Relaxed surfaces of Sr2LiAs3Zn2 (P63/mmc)

Miller indices refer to the conventional cell with roughly a = 4.3 Å, c = 22.7 Å. A slab's termination, or an adsorbate's site, needn't be the most stable one. Unless it was free, the lattice is the bulk crystal's, which may come from another functional.

A (0001) slab (6 As, 2 Li, 4 Sr and 4 Zn atoms), relaxed in r2SCAN+rVV10:
16
Lattice="4.2876 0 0 -2.1438 3.7132 0 0 0 36.1673" pbc="T T F"
Zn 2.144 1.238 7.94
As 0 2.475 8.273
Sr 0 0 10.332
As 2.144 1.238 12.426
Li 0 2.475 12.42
Sr 0 0 14.521
As 0 2.475 16.447
Zn 2.144 1.238 17.149
Zn 0 2.475 19.018
As 2.144 1.238 19.72
Sr 0 0 21.647
Li 2.144 1.238 23.748
As 0 2.475 23.741
Sr 0 0 25.835
As 2.144 1.238 27.895
Zn 0 2.475 28.227
